Relaxed surfaces of LiAl2SbTe2 (I-4m2)

Miller indices refer to the conventional cell with roughly a = 4.3 Å, c = 18.9 Å. A slab's termination, or an adsorbate's site, needn't be the most stable one. Unless it was free, the lattice is the bulk crystal's, which may come from another functional.

A (100) slab (10 Al, 5 Li, 5 Sb and 10 Te atoms), relaxed in r2SCAN+rVV10:
30
Lattice="4.2979 0 0 0 19.0797 0 0 0 22.8758" pbc="T T F"
Te 0 17.271 6.768
Sb 0 4.798 6.864
Te 0 11.416 6.986
Li 2.149 9.925 7.427
Al 2.149 16.019 7.61
Al 2.149 3.591 7.736
Li 0 18.965 9.138
Al 0 6.196 9.161
Te 2.149 7.758 9.183
Al 0 12.555 9.212
Te 2.149 1.536 9.34
Sb 2.149 14.16 9.386
Al 2.149 3.166 11.438
Sb 0 4.738 11.438
Li 2.149 9.377 11.438
Te 0 11.122 11.438
Al 2.149 15.831 11.438
Te 0 17.415 11.438
Te 2.149 1.536 13.536
Sb 2.149 14.16 13.49
Al 0 6.196 13.715
Te 2.149 7.758 13.693
Al 0 12.555 13.664
Li 0 18.965 13.738
Al 2.149 3.591 15.14
Al 2.149 16.019 15.266
Li 2.149 9.925 15.449
Te 0 11.416 15.889
Sb 0 4.798 16.012
Te 0 17.271 16.107

A (100) slab (16 Al, 8 Li, 8 Sb and 16 Te atoms), relaxed in r2SCAN+rVV10 with the first 12 atoms held:
48
Lattice="4.2979 0 0 0 19.0797 0 0 0 29.3226" pbc="T T F"
Li 0 0 13.587
Te 2.149 1.667 13.587
Al 0 6.32 13.587
Te 2.149 7.873 13.587
Al 0 12.76 13.587
Sb 2.149 14.31 13.587
Al 2.149 3.22 15.736
Sb 0 4.77 15.736
Li 2.149 9.54 15.736
Te 0 11.207 15.736
Al 2.149 15.86 15.736
Te 0 17.413 15.736
Te 0 17.261 6.737
Sb 0 4.787 6.836
Te 0 11.481 7.012
Li 2.149 9.99 7.389
Al 2.149 16.029 7.613
Al 2.149 3.607 7.76
Al 0 6.243 9.09
Te 2.149 7.809 9.112
Li 0 19.021 9.077
Al 0 12.622 9.236
Te 2.149 1.592 9.408
Sb 2.149 14.21 9.436
Li 2.149 9.47 11.336
Sb 0 4.814 11.382
Te 0 17.464 11.361
Al 2.149 3.253 11.502
Te 0 11.18 11.476
Al 2.149 15.897 11.472
Te 2.149 1.641 17.847
Al 0 12.793 17.82
Al 0 6.358 17.851
Sb 2.149 14.354 17.941
Te 2.149 7.924 17.961
Li 0 19.009 17.986
Sb 0 4.67 19.887
Te 0 11.132 19.914
Al 2.149 3.082 20.086
Li 2.149 9.481 20.246
Al 2.149 15.783 20.232
Te 0 17.349 20.21
Al 0 13.147 21.563
Al 0 6.489 21.71
Li 0 0.45 21.934
Te 2.149 1.941 22.311
Sb 2.149 14.327 22.486
Te 2.149 7.721 22.586
